Relaxed structures: Pca21 Bi2MoO6(100) on Cmce Bi2TeO6(010)

1 cell of Bi2MoO6(100) on 3 of Bi2TeO6(010), with [001] along [001]; the film is strained by −0.6% and −1.8% in the plane and +1.0% along its normal. The learned potential PET-MAD placed the film on the substrate, for up to three pairs of terminations. DFT then relaxed up to 6 Å on each side of the interface, with the rest of the substrate held and the rest of the film rigid, and the same atoms of each slab alone.

The interface (64 Bi, 14 Mo, 192 O and 18 Te atoms), relaxed in r2SCAN+rVV10:
288
Lattice="0 5.3732 0 -16.0861 0 0 0 0 57.6" pbc="T T F"
O -14.815 0.973 6.65
O -9.453 0.973 6.65
O -4.091 0.973 6.65
O -12.133 1.718 6.648
O -6.771 1.718 6.648
O -1.409 1.718 6.648
Bi -13.179 0.309 7.698
Bi -7.817 0.309 7.698
Bi -2.455 0.309 7.698
Bi -15.861 2.377 7.707
Bi -10.499 2.377 7.707
Bi -5.137 2.377 7.707
O -10.877 0.562 8.972
O -5.514 0.562 8.972
O -0.152 0.562 8.972
O -13.557 2.119 8.975
O -8.195 2.119 8.975
O -2.833 2.119 8.975
O -11.859 3.772 10.29
O -6.497 3.772 10.29
O -1.135 3.772 10.29
O -14.541 4.286 10.29
O -9.179 4.286 10.29
O -3.817 4.286 10.29
Te -10.761 0.004 10.781
Te -5.399 0.004 10.781
Te -0.037 0.004 10.781
Te -13.443 2.679 10.782
Te -8.081 2.679 10.782
Te -2.719 2.679 10.782
O -12.342 1.099 11.248
O -6.98 1.099 11.248
O -1.618 1.099 11.248
O -15.024 1.587 11.245
O -9.662 1.587 11.245
O -4.3 1.587 11.245
O -13.405 3.08 12.618
O -8.043 3.08 12.618
O -2.681 3.08 12.618
O -10.724 4.98 12.618
O -5.362 4.98 12.618
O 0 4.98 12.618
Bi -10.724 2.739 13.632
Bi -5.362 2.739 13.632
Bi 0 2.739 13.632
Bi -13.405 5.321 13.632
Bi -8.043 5.321 13.632
Bi -2.681 5.321 13.632
O -14.746 1.343 14.938
O -12.065 1.343 14.938
O -9.384 1.343 14.938
O -6.702 1.343 14.938
O -4.021 1.343 14.938
O -1.341 1.343 14.938
O -14.746 4.03 14.9
O -12.065 4.03 14.9
O -9.384 4.03 14.9
O -6.703 4.03 14.9
O -4.021 4.03 14.9
O -1.341 4.03 14.9
Bi -10.724 0.052 16.206
Bi -5.362 0.052 16.206
Bi 0 0.052 16.206
Bi -13.405 2.635 16.206
Bi -8.043 2.635 16.206
Bi -2.681 2.635 16.206
O -13.405 0.393 17.22
O -8.043 0.393 17.22
O -2.681 0.393 17.22
O -10.724 2.293 17.22
O -5.362 2.293 17.22
O 0 2.293 17.22
O -14.746 4.03 18.6
O -12.065 4.03 18.6
O -9.384 4.03 18.6
O -6.702 4.03 18.6
O -4.021 4.03 18.6
O -1.341 4.03 18.6
Te -13.405 0 19.042
Te -8.043 0 19.042
Te -2.681 0 19.042
Te -10.724 2.687 19.042
Te -5.362 2.687 19.042
Te 0 2.687 19.042
O -14.746 1.343 19.484
O -12.065 1.343 19.484
O -9.384 1.343 19.484
O -6.703 1.343 19.484
O -4.021 1.343 19.484
O -1.341 1.343 19.484
O -10.724 3.08 20.864
O -5.362 3.08 20.864
O 0 3.08 20.864
O -13.405 4.98 20.864
O -8.043 4.98 20.864
O -2.681 4.98 20.864
Bi -13.405 2.739 21.878
Bi -8.043 2.739 21.878
Bi -2.681 2.739 21.878
Bi -10.724 5.321 21.878
Bi -5.362 5.321 21.878
Bi 0 5.321 21.878
O -14.746 4.03 23.146
O -12.065 4.03 23.146
O -9.384 4.03 23.146
O -6.703 4.03 23.146
O -4.021 4.03 23.146
O -1.341 4.03 23.146
O -14.746 1.343 23.184
O -12.065 1.343 23.184
O -9.384 1.343 23.184
O -6.702 1.343 23.184
O -4.021 1.343 23.184
O -1.341 1.343 23.184
Bi -13.405 0.052 24.452
Bi -8.043 0.052 24.452
Bi -2.681 0.052 24.452
Bi -10.724 2.635 24.452
Bi -5.362 2.635 24.452
Bi 0 2.635 24.452
O -10.724 0.393 25.466
O -5.362 0.393 25.466
O 0 0.393 25.466
O -13.405 2.293 25.466
O -8.043 2.293 25.466
O -2.681 2.293 25.466
O -15.04 3.761 26.888
O -9.668 3.78 26.894
O -4.309 3.767 26.914
O -12.356 4.295 26.933
O -6.992 4.286 26.882
O -1.634 4.29 26.95
Te -10.747 0.011 27.305
Te -5.403 0.001 27.285
Te -13.436 2.676 27.291
Te -8.081 2.692 27.294
Te -2.705 2.678 27.297
Te -0.014 5.368 27.303
O -14.505 1.052 27.642
O -9.147 1.087 27.715
O -3.815 1.084 27.702
O -11.829 1.617 27.695
O -6.489 1.623 27.674
O -1.123 1.604 27.717
O -13.555 3.006 29.112
O -2.831 3.044 29.141
O -8.157 3.126 29.128
O -10.811 5 29.137
O -5.492 4.995 29.103
O -0.044 5.011 29.145
Bi -5.089 2.663 29.981
Bi -13.262 5.274 30.074
Bi -15.921 2.688 30.242
Bi -10.525 2.755 30.241
Bi -2.451 5.37 30.232
Bi -7.809 5.197 30.255
O -4.027 1.278 31.236
O -12.104 1.36 31.334
O -6.492 3.851 31.316
O -12.035 3.993 31.339
O -4.009 4.053 31.337
O -14.532 1.315 31.362
O -14.52 3.834 31.538
O -1.189 4.029 31.538
O -9.235 4.077 31.527
O -1.187 1.323 31.578
O -9.244 1.413 31.614
O -6.465 0.893 32.006
Mo -13.197 2.569 32.413
Mo -5.093 5.143 32.509
Bi -15.979 0.014 32.912
Bi -10.535 0.104 32.948
Bi -2.502 2.584 32.986
Bi -7.961 2.709 32.951
O -3.571 0.188 33.404
O -11.663 2.614 33.377
O -14.159 1.988 33.776
O -5.705 4.085 33.796
O -13.516 4.537 33.948
O -9.253 1.413 34.336
O -1.193 1.357 34.338
O -1.213 4.038 34.288
O -9.219 4.128 34.292
O -5.652 1.342 34.6
O -3.588 3.077 35.227
O -11.683 0.593 35.321
Bi -10.552 2.67 35.569
Mo -13.327 5.233 35.552
Bi -2.543 5.243 35.553
Mo -5.312 2.625 35.723
Bi -0.012 2.618 35.79
Bi -8.033 5.355 35.806
O -15.037 0.363 35.916
O -7.066 3.147 35.997
O -13.03 3.865 36.618
O -4.996 4.514 36.834
O -9.357 1.463 37.041
O -1.3 4.08 37.03
O -1.284 1.397 37.108
O -9.338 4.17 37.104
O -4.999 1.814 37.28
O -13.081 1.257 37.409
O -7.061 0.429 38.102
O -15.096 3.01 38.062
Bi -8.055 2.66 38.337
Bi -0.011 5.288 38.328
Mo -5.297 5.303 38.388
Mo -13.337 2.625 38.493
Bi -10.574 5.328 38.532
Bi -2.537 2.583 38.55
O -11.572 3.132 38.738
O -3.554 0.349 38.836
O -5.617 3.962 39.492
O -13.618 4.533 39.577
O -9.285 1.467 39.781
O -1.25 4.085 39.769
O -1.247 1.396 39.869
O -9.282 4.144 39.86
O -5.616 1.273 40.15
O -13.619 1.846 40.068
O -3.551 3.033 40.808
O -11.566 0.44 40.911
Bi -10.576 2.642 41.113
Bi -2.535 5.267 41.095
Mo -13.333 5.312 41.151
Mo -5.296 2.616 41.251
Bi -0.004 2.597 41.315
Bi -8.052 5.346 41.297
O -7.061 3.116 41.534
O -15.089 0.332 41.582
O -13.078 3.944 42.235
O -4.999 4.499 42.36
O -9.354 1.448 42.545
O -1.304 4.068 42.541
O -1.306 1.391 42.632
O -9.354 4.146 42.621
O -4.999 1.814 42.808
O -13.081 1.257 42.937
O -7.061 0.429 43.63
O -15.096 3.01 43.59
Bi -8.055 2.66 43.865
Mo -5.297 5.303 43.916
Bi -0.011 5.288 43.856
Mo -13.337 2.625 44.02
Bi -2.537 2.583 44.078
Bi -10.574 5.328 44.06
O -11.572 3.132 44.265
O -3.554 0.349 44.364
O -5.617 3.962 45.02
O -13.618 4.533 45.105
O -9.285 1.467 45.308
O -1.25 4.085 45.297
O -1.232 1.378 45.435
O -9.28 4.15 45.402
O -5.644 1.308 45.603
O -13.651 1.839 45.586
O -11.518 0.426 46.282
O -3.54 2.976 46.343
Bi -2.572 5.227 46.567
Bi -10.612 2.57 46.679
Mo -5.332 2.632 46.74
Mo -13.275 5.305 46.677
Bi -8.143 0.006 46.799
Bi -16.078 2.421 46.937
O -7.069 3.215 47.048
O -14.969 0.362 47.321
O -12.943 3.901 47.641
O -1.335 4.012 48.015
O -4.831 4.468 47.956
O -9.292 1.478 48.129
O -5.172 1.737 48.234
O -9.389 4.163 48.202
O -12.633 1.31 48.377
O -1.354 1.323 48.362
O -14.966 3.082 49.182
Bi -7.879 2.664 49.287
Bi -2.774 2.665 49.367
O -7.015 0.334 49.612
Mo -13.293 2.447 49.577
Bi -0.199 4.904 49.608
Mo -5.269 5.17 49.575
Bi -10.299 4.887 50.01
O -12.071 3.653 50.134
O -3.888 0.688 50.266
O -5.314 3.723 50.518
O -1.448 3.609 50.681
O -9.274 3.29 50.773
O -13.57 1.456 50.93

The strained slab of Pca21 Bi2MoO6(100) alone (28 Bi, 14 Mo and 84 O atoms), relaxed in r2SCAN+rVV10:
126
Lattice="0 5.3732 0 -16.0861 0 0 0 0 33.6" pbc="T T F"
O -5.066 4.171 7.064
O -9.403 0.547 7.241
O -1.15 0.837 7.349
O -13.354 1.064 7.496
O -14.842 3.352 7.838
O -6.61 0.964 7.884
Bi -8.403 2.17 7.965
O -11.634 3.071 8.293
Bi -2.353 2.2 8.38
Mo -13.373 2.511 8.431
Mo -5.359 5.148 8.42
Bi -10.793 5.314 8.732
Bi -15.871 5.357 8.672
O -3.69 0.435 8.816
O -5.982 3.986 9.615
O -1.187 4.02 9.691
O -13.416 4.478 9.747
O -9.257 1.473 9.806
O -9.356 4.145 9.859
O -1.236 1.345 10.005
O -13.681 1.83 10.078
O -5.707 1.199 10.364
O -3.667 3.046 10.661
O -11.539 0.501 11.039
Bi -2.558 5.106 11.08
Bi -10.498 2.676 11.215
Mo -5.356 2.608 11.315
Mo -13.296 5.324 11.273
Bi -8.039 5.264 11.31
Bi -16.073 2.556 11.447
O -15.1 0.302 11.615
O -7.098 3.129 11.725
O -13.036 3.969 12.379
O -4.943 4.5 12.448
O -9.335 1.468 12.598
O -1.308 4.059 12.57
O -1.298 1.373 12.733
O -9.377 4.138 12.678
O -4.992 1.825 12.879
O -13.073 1.268 13.008
O -7.053 0.44 13.701
O -15.088 3.021 13.661
Bi -8.047 2.672 13.935
Bi -0.003 5.299 13.927
Mo -5.289 5.314 13.987
Mo -13.33 2.636 14.091
Bi -2.529 2.595 14.149
Bi -10.566 5.339 14.131
O -11.565 3.144 14.336
O -3.546 0.36 14.434
O -5.609 3.973 15.091
O -13.611 4.544 15.175
O -9.277 1.478 15.379
O -1.242 4.096 15.368
O -1.239 1.407 15.467
O -9.274 4.155 15.458
O -5.608 1.284 15.748
O -13.611 1.857 15.666
O -3.543 3.044 16.407
O -11.558 0.451 16.509
Bi -10.569 2.653 16.712
Mo -13.325 5.323 16.75
Bi -2.527 5.278 16.694
Mo -5.289 2.627 16.85
Bi -16.082 2.608 16.913
Bi -8.044 5.358 16.895
O -7.053 3.127 17.132
O -15.081 0.343 17.18
O -13.07 3.955 17.834
O -4.992 4.51 17.959
O -9.346 1.46 18.144
O -1.296 4.08 18.139
O -1.298 1.403 18.23
O -9.346 4.157 18.22
O -4.992 1.825 18.407
O -13.073 1.268 18.535
O -7.053 0.44 19.228
O -15.088 3.021 19.188
Bi -8.047 2.672 19.463
Mo -5.289 5.314 19.515
Bi -0.003 5.299 19.454
Mo -13.33 2.636 19.619
Bi -2.529 2.595 19.676
Bi -10.566 5.339 19.658
O -11.565 3.144 19.864
O -3.546 0.36 19.962
O -5.609 3.973 20.618
O -13.611 4.544 20.703
O -9.277 1.478 20.907
O -1.242 4.096 20.896
O -1.224 1.389 21.033
O -9.272 4.162 21.001
O -5.637 1.319 21.202
O -13.643 1.85 21.185
O -11.51 0.437 21.881
O -3.532 2.988 21.941
Bi -2.564 5.239 22.165
Bi -10.604 2.581 22.278
Mo -5.324 2.643 22.339
Mo -13.267 5.316 22.275
Bi -8.135 0.017 22.397
Bi -16.07 2.432 22.535
O -7.061 3.226 22.646
O -14.961 0.373 22.919
O -12.935 3.912 23.239
O -1.327 4.023 23.614
O -4.823 4.479 23.555
O -9.284 1.49 23.727
O -5.165 1.748 23.832
O -9.381 4.174 23.8
O -12.625 1.321 23.975
O -1.346 1.334 23.961
O -14.959 3.093 24.78
Bi -7.871 2.675 24.886
Bi -2.767 2.676 24.965
O -7.007 0.345 25.211
Mo -13.285 2.458 25.176
Bi -0.191 4.915 25.207
Mo -5.261 5.182 25.174
Bi -10.291 4.898 25.608
O -12.063 3.664 25.733
O -3.88 0.699 25.864
O -5.306 3.734 26.116
O -1.441 3.62 26.279
O -9.266 3.302 26.372
O -13.562 1.467 26.529

The interface (64 Bi, 14 Mo, 192 O and 18 Te atoms), relaxed in r2SCAN+rVV10:
288
Lattice="0 5.3732 0 -16.0861 0 0 0 0 60.48" pbc="T T F"
O -14.815 0.973 7.912
O -9.453 0.973 7.912
O -4.091 0.973 7.912
O -12.133 1.718 7.91
O -6.771 1.718 7.91
O -1.409 1.718 7.91
Bi -13.179 0.309 8.96
Bi -7.817 0.309 8.96
Bi -2.455 0.309 8.96
Bi -15.861 2.377 8.969
Bi -10.499 2.377 8.969
Bi -5.137 2.377 8.969
O -10.877 0.562 10.234
O -5.514 0.562 10.234
O -0.152 0.562 10.234
O -13.557 2.119 10.236
O -8.195 2.119 10.236
O -2.833 2.119 10.236
O -11.859 3.772 11.552
O -6.497 3.772 11.552
O -1.135 3.772 11.552
O -14.541 4.286 11.551
O -9.179 4.286 11.551
O -3.817 4.286 11.551
Te -10.761 0.004 12.043
Te -5.399 0.004 12.043
Te -0.037 0.004 12.043
Te -13.443 2.679 12.044
Te -8.081 2.679 12.044
Te -2.719 2.679 12.044
O -12.342 1.099 12.509
O -6.98 1.099 12.509
O -1.618 1.099 12.509
O -15.024 1.587 12.507
O -9.662 1.587 12.507
O -4.3 1.587 12.507
O -13.405 3.08 13.88
O -8.043 3.08 13.88
O -2.681 3.08 13.88
O -10.724 4.98 13.88
O -5.362 4.98 13.88
O 0 4.98 13.88
Bi -10.724 2.739 14.894
Bi -5.362 2.739 14.894
Bi 0 2.739 14.894
Bi -13.405 5.321 14.894
Bi -8.043 5.321 14.894
Bi -2.681 5.321 14.894
O -14.746 1.343 16.2
O -12.065 1.343 16.2
O -9.384 1.343 16.2
O -6.702 1.343 16.2
O -4.021 1.343 16.2
O -1.341 1.343 16.2
O -14.746 4.03 16.162
O -12.065 4.03 16.162
O -9.384 4.03 16.162
O -6.703 4.03 16.162
O -4.021 4.03 16.162
O -1.341 4.03 16.162
Bi -10.724 0.052 17.468
Bi -5.362 0.052 17.468
Bi 0 0.052 17.468
Bi -13.405 2.635 17.468
Bi -8.043 2.635 17.468
Bi -2.681 2.635 17.468
O -13.405 0.393 18.482
O -8.043 0.393 18.482
O -2.681 0.393 18.482
O -10.724 2.293 18.482
O -5.362 2.293 18.482
O 0 2.293 18.482
O -14.746 4.03 19.862
O -12.065 4.03 19.862
O -9.384 4.03 19.862
O -6.702 4.03 19.862
O -4.021 4.03 19.862
O -1.341 4.03 19.862
Te -13.405 0 20.304
Te -8.043 0 20.304
Te -2.681 0 20.304
Te -10.724 2.687 20.304
Te -5.362 2.687 20.304
Te 0 2.687 20.304
O -14.746 1.343 20.746
O -12.065 1.343 20.746
O -9.384 1.343 20.746
O -6.703 1.343 20.746
O -4.021 1.343 20.746
O -1.341 1.343 20.746
O -10.724 3.08 22.126
O -5.362 3.08 22.126
O 0 3.08 22.126
O -13.405 4.98 22.126
O -8.043 4.98 22.126
O -2.681 4.98 22.126
Bi -13.405 2.739 23.14
Bi -8.043 2.739 23.14
Bi -2.681 2.739 23.14
Bi -10.724 5.321 23.14
Bi -5.362 5.321 23.14
Bi 0 5.321 23.14
O -14.746 1.343 24.446
O -12.065 1.343 24.446
O -9.384 1.343 24.446
O -6.702 1.343 24.446
O -4.021 1.343 24.446
O -1.341 1.343 24.446
O -14.746 4.03 24.407
O -12.065 4.03 24.407
O -9.384 4.03 24.407
O -6.703 4.03 24.407
O -4.021 4.03 24.407
O -1.341 4.03 24.407
Bi -13.405 0.052 25.713
Bi -8.043 0.052 25.713
Bi -2.681 0.052 25.713
Bi -10.724 2.635 25.713
Bi -5.362 2.635 25.713
Bi 0 2.635 25.713
O -10.724 0.393 26.727
O -5.362 0.393 26.727
O 0 0.393 26.727
O -13.405 2.293 26.727
O -8.043 2.293 26.727
O -2.681 2.293 26.727
O -15.039 3.774 28.029
O -6.955 4.253 28.028
O -4.276 3.775 28.14
O -12.364 4.284 28.113
O -9.64 3.815 28.171
O -1.634 4.282 28.231
Te -13.465 2.693 28.542
Te -5.402 5.351 28.531
Te -10.779 0.017 28.559
Te -8.051 2.712 28.565
Te -2.712 2.657 28.565
Te -16.082 5.346 28.553
O -14.503 1.05 28.943
O -3.822 1.06 28.988
O -11.875 1.631 29.026
O -6.507 1.563 29.004
O -1.115 1.576 29.001
O -9.201 1.117 29.053
O -13.776 3.187 30.309
O -11.003 4.839 30.331
O -5.546 4.849 30.31
O -2.796 3.078 30.404
O -8.031 3.241 30.371
O -16.069 4.903 30.39
Bi -2.305 5.189 31.272
Bi -7.529 0.15 31.5
Bi -13.19 5.074 31.537
Bi -10.221 3.132 31.619
Bi -15.852 2.704 31.673
Bi -5.003 3.036 31.775
O -12.186 3.38 32.277
O -4.08 4.914 32.378
O -9.432 5.013 32.414
O -1.406 3.882 32.717
O -1.582 1.271 32.933
O -14.627 4.008 32.894
O -6.558 4.112 32.888
O -14.604 1.344 33.025
O -6.462 1.36 33.089
O -11.782 0.415 33.522
O -3.954 2.703 33.748
O -10.155 3.227 33.912
Mo -2.184 2.358 34.228
Bi -13.178 2.47 34.232
Bi -5.173 0.045 34.316
Mo -10.383 4.987 34.389
Bi -15.713 5.201 34.521
Bi -7.688 2.632 34.61
O -8.784 0.292 34.853
O -0.577 2.865 34.896
O -2.622 1.145 35.439
O -10.967 1.546 35.704
O -14.343 3.942 35.742
O -6.405 4.073 35.717
O -14.371 1.221 35.787
O -6.421 1.371 35.9
O -2.704 3.854 36.05
O -11.002 4.349 35.959
O -8.801 3.035 36.729
O -0.633 0.187 36.819
Bi -15.654 2.462 37.083
Mo -10.546 2.466 37.127
Bi -7.689 5.228 37.123
Mo -2.385 5.152 37.205
Bi -5.116 2.532 37.315
Bi -13.187 5.156 37.296
O -4.148 0.323 37.475
O -12.263 2.869 37.643
O -10.142 1.149 38.252
O -2.103 1.684 38.344
O -6.447 4.004 38.507
O -14.5 1.254 38.556
O -6.433 1.335 38.608
O -14.518 3.939 38.594
O -2.105 4.37 38.785
O -10.187 3.813 38.914
O -12.202 0.193 39.567
O -4.167 2.985 39.607
Bi -13.203 2.471 39.833
Bi -5.161 5.216 39.842
Mo -2.403 2.486 39.893
Bi -7.68 2.511 40.037
Mo -10.444 5.181 39.997
Bi -15.729 5.139 40.055
O -8.678 0.315 40.242
O -0.66 2.905 40.34
O -2.723 1.144 40.997
O -10.725 1.716 41.081
O -14.442 1.268 41.274
O -6.391 4.022 41.285
O -6.388 1.326 41.364
O -14.439 3.952 41.373
O -10.725 4.402 41.572
O -2.722 3.829 41.654
O -0.657 0.215 42.313
O -8.672 2.996 42.416
Bi -15.727 2.45 42.6
Bi -7.682 5.198 42.618
Mo -10.439 2.495 42.656
Bi -5.158 2.529 42.801
Bi -13.196 5.153 42.819
Mo -2.402 5.172 42.756
O -4.167 0.299 43.038
O -12.195 2.888 43.086
O -10.184 1.127 43.74
O -2.105 1.682 43.865
O -14.496 1.251 44.046
O -6.46 4.004 44.05
O -6.46 1.329 44.126
O -14.498 3.947 44.136
O -2.105 4.37 44.313
O -10.187 3.813 44.442
O -12.202 0.193 45.094
O -4.167 2.985 45.135
Bi -13.203 2.471 45.36
Mo -2.403 2.486 45.421
Bi -5.161 5.216 45.369
Mo -10.444 5.181 45.525
Bi -7.68 2.511 45.564
Bi -15.729 5.139 45.582
O -8.678 0.315 45.77
O -0.66 2.905 45.868
O -2.723 1.144 46.524
O -10.725 1.716 46.609
O -14.442 1.268 46.802
O -6.391 4.022 46.813
O -6.389 1.319 46.914
O -14.416 3.96 46.914
O -10.713 4.407 47.093
O -2.739 3.849 47.172
O -0.623 0.186 47.762
O -8.623 2.916 47.786
Bi -15.765 2.419 48.117
Bi -7.759 5.117 48.14
Mo -10.402 2.498 48.178
Bi -5.264 2.563 48.32
Mo -2.349 5.163 48.291
Bi -13.265 5.202 48.361
O -4.077 0.358 48.692
O -12.125 3.008 48.729
O -10.228 1.087 49.173
O -1.856 1.637 49.434
O -6.456 4.027 49.598
O -14.508 1.289 49.658
O -6.536 1.336 49.705
O -14.589 3.955 49.666
O -9.708 3.826 49.84
O -1.951 4.272 49.755
Bi -13.209 2.611 50.831
O -12.148 5.198 50.776
Bi -5.137 5.265 50.814
O -4.126 2.82 50.884
Mo -2.424 2.249 51.02
Mo -10.414 4.873 51.111
Bi -15.837 4.727 51.35
Bi -7.603 2.111 51.471
O -9.337 0.876 51.617
O -2.579 0.793 51.929
O -1.157 3.15 51.94
O -6.538 0.564 52.286
O -14.496 3.496 52.274
O -10.452 3.827 52.457

The strained slab of Pca21 Bi2MoO6(100) alone (28 Bi, 14 Mo and 84 O atoms), relaxed in r2SCAN+rVV10:
126
Lattice="0 5.3732 0 -16.0861 0 0 0 0 33.6" pbc="T T F"
O -2.146 1.073 7.069
O -14.036 0.31 7.348
O -11.345 0.547 7.284
O -5.927 1.399 7.38
O -9.941 3.522 7.434
O -3.189 3.576 7.508
Bi -12.969 1.89 8.082
Mo -2.322 2.284 8.261
Mo -10.331 4.918 8.351
Bi -7.485 2.293 8.456
Bi -4.935 5.349 8.542
Bi -15.679 5.225 8.598
O -0.61 2.696 8.708
O -8.726 0.295 8.783
O -3.349 1.284 9.518
O -11.236 1.503 9.663
O -14.391 1.3 9.773
O -6.4 3.871 9.751
O -11.179 4.24 9.782
O -14.485 3.997 9.888
O -6.358 1.158 9.975
O -2.741 3.827 10.194
O -8.963 2.997 10.635
O -0.843 0.347 10.662
Mo -10.643 2.429 11.082
Bi -15.698 2.525 11.068
Bi -7.692 5.082 11.107
Bi -13.225 5.14 11.348
Mo -2.492 5.171 11.277
Bi -5.139 2.461 11.393
O -4.274 0.207 11.633
O -12.293 2.929 11.694
O -10.226 1.118 12.185
O -2.193 1.681 12.382
O -14.557 1.27 12.545
O -6.501 3.959 12.56
O -6.526 1.292 12.662
O -14.563 3.942 12.652
O -2.153 4.364 12.829
O -10.235 3.807 12.958
O -12.25 0.186 13.611
O -4.215 2.979 13.651
Bi -13.251 2.464 13.877
Mo -2.451 2.48 13.937
Bi -5.209 5.21 13.885
Mo -10.491 5.175 14.041
Bi -7.728 2.504 14.081
Bi -15.777 5.133 14.098
O -8.726 0.309 14.286
O -0.708 2.898 14.384
O -2.771 1.138 15.04
O -10.772 1.71 15.125
O -14.489 1.261 15.318
O -6.438 4.016 15.329
O -6.436 1.32 15.408
O -14.487 3.945 15.417
O -10.773 4.396 15.616
O -2.77 3.823 15.698
O -0.705 0.209 16.356
O -8.72 2.99 16.459
Bi -15.775 2.443 16.644
Mo -10.486 2.488 16.7
Bi -7.73 5.191 16.662
Bi -5.205 2.523 16.845
Mo -2.45 5.166 16.799
Bi -13.244 5.147 16.863
O -4.215 0.292 17.082
O -12.243 2.882 17.13
O -10.231 1.121 17.784
O -2.153 1.675 17.909
O -14.544 1.245 18.089
O -6.507 3.998 18.093
O -6.507 1.323 18.17
O -14.546 3.941 18.18
O -2.153 4.364 18.356
O -10.235 3.807 18.485
O -12.25 0.186 19.138
O -4.215 2.979 19.178
Bi -13.251 2.464 19.404
Bi -5.209 5.21 19.413
Mo -2.451 2.48 19.464
Bi -7.728 2.504 19.608
Bi -15.777 5.133 19.626
Mo -10.491 5.175 19.569
O -8.726 0.309 19.814
O -0.708 2.898 19.912
O -2.771 1.138 20.568
O -10.772 1.71 20.653
O -14.489 1.261 20.846
O -6.438 4.016 20.857
O -6.437 1.312 20.957
O -14.464 3.954 20.958
O -10.761 4.401 21.137
O -2.787 3.842 21.216
O -0.67 0.18 21.806
O -8.671 2.91 21.83
Bi -15.812 2.413 22.161
Mo -10.449 2.491 22.222
Bi -7.807 5.11 22.184
Mo -2.396 5.157 22.335
Bi -5.312 2.557 22.363
Bi -13.313 5.196 22.405
O -4.125 0.351 22.736
O -12.173 3.002 22.773
O -10.276 1.081 23.217
O -1.903 1.631 23.477
O -6.504 4.021 23.641
O -14.556 1.283 23.702
O -6.584 1.33 23.748
O -14.636 3.949 23.71
O -1.999 4.266 23.799
O -9.756 3.82 23.884
O -12.195 5.192 24.82
Bi -13.257 2.604 24.875
O -4.174 2.813 24.928
Bi -5.185 5.258 24.858
Mo -2.472 2.243 25.064
Mo -10.461 4.867 25.155
Bi -15.885 4.721 25.393
Bi -7.65 2.105 25.515
O -9.385 0.87 25.661
O -2.627 0.787 25.973
O -1.205 3.144 25.984
O -6.586 0.558 26.329
O -14.544 3.49 26.318
O -10.5 3.821 26.501
